Relaxed structures: Si0.1875Ge0.8125/Si0.53125Ge0.46875 on Si0.25Ge0.75(001)

Each layer is strained to the substrate's lattice, and an alloy is one quasirandom cell.

A superlattice of the two layers (Ge60Si36), relaxed in r2SCAN:
96
Lattice="7.9139 0 0 0 7.9139 0 0 0 33.2544" pbc="T T T"
Ge 3.978 0.024 0.735
Ge 3.953 3.931 0.704
Ge 0.005 3.981 0.673
Ge 7.893 7.888 0.706
Ge 1.967 0.027 2.135
Ge 1.967 3.928 2.12
Ge 5.947 3.984 2.11
Si 5.946 7.888 2.114
Si 1.959 1.984 3.52
Ge 5.954 1.952 3.48
Ge 1.969 5.928 3.518
Si 5.944 5.96 3.482
Ge 0.016 1.98 4.932
Ge 3.939 1.981 4.869
Ge 3.993 5.934 4.877
Ge 7.876 5.935 4.923
Ge 3.957 0.002 6.29
Ge 3.989 3.956 6.309
Si 7.884 3.959 6.31
Si 7.912 7.913 6.292
Ge 5.965 0.005 7.681
Ge 1.949 3.961 7.684
Si 5.965 3.953 7.681
Ge 1.948 7.909 7.682
Ge 1.966 1.974 9.113
Ge 5.948 2.007 9.078
Ge 1.967 5.939 9.113
Ge 5.947 5.907 9.078
Ge 3.973 1.978 10.507
Ge 7.897 1.978 10.537
Ge 3.965 5.934 10.506
Ge 7.906 5.934 10.537
Ge 3.961 3.957 11.928
Ge 3.994 7.912 11.94
Ge 7.877 -0.001 11.968
Ge 7.911 3.955 11.958
Ge 1.989 0.027 13.345
Ge 1.99 3.93 13.362
Ge 5.924 3.984 13.374
Si 5.925 7.888 13.368
Ge 5.92 1.949 14.742
Si 1.994 1.972 14.744
Ge 1.988 5.941 14.746
Si 5.924 5.965 14.742
Ge 0.03 1.972 16.11
Ge 7.889 5.943 16.123
Ge 3.926 1.969 16.174
Ge 3.981 5.946 16.163
Ge 0.02 3.951 17.535
Si 3.939 3.963 17.528
Ge 0.025 0.007 17.551
Si 3.934 7.908 17.554
Ge 5.909 0.006 18.933
Ge 5.902 3.95 18.917
Si 2.012 3.963 18.892
Si 2.006 7.907 18.917
Si 2.017 1.986 20.222
Si 1.969 5.927 20.232
Si 5.901 1.984 20.298
Si 5.946 5.929 20.286
Ge 0.021 2.007 21.592
Si 3.938 1.981 21.62
Si 0.015 5.907 21.583
Ge 3.942 5.934 21.629
Si 3.925 0.031 22.97
Si 3.927 3.927 22.971
Si 0.031 3.987 22.967
Ge 0.032 7.882 22.966
Si 2.007 0.001 24.334
Ge 5.905 0.002 24.338
Si 1.982 3.958 24.311
Ge 5.932 3.957 24.313
Ge 1.958 1.984 25.693
Ge 2.022 5.931 25.693
Ge 5.954 1.986 25.757
Ge 5.893 5.929 25.757
Si 0.018 1.98 27.1
Ge 0.02 5.935 27.1
Si 3.935 5.928 27.149
Ge 3.936 1.986 27.151
Ge 0.034 0.032 28.49
Ge 0.036 3.926 28.497
Si 3.921 3.987 28.503
Si 3.924 7.884 28.487
Si 2.008 0.001 29.869
Si 2.006 3.955 29.887
Ge 5.907 3.96 29.866
Ge 5.905 7.91 29.859
Si 2.022 1.97 31.207
Si 5.894 1.975 31.224
Si 1.959 5.943 31.196
Si 5.955 5.938 31.235
Ge 7.911 1.969 32.536
Si 0.01 5.943 32.548
Si 3.961 1.97 32.578
Ge 3.947 5.942 32.567
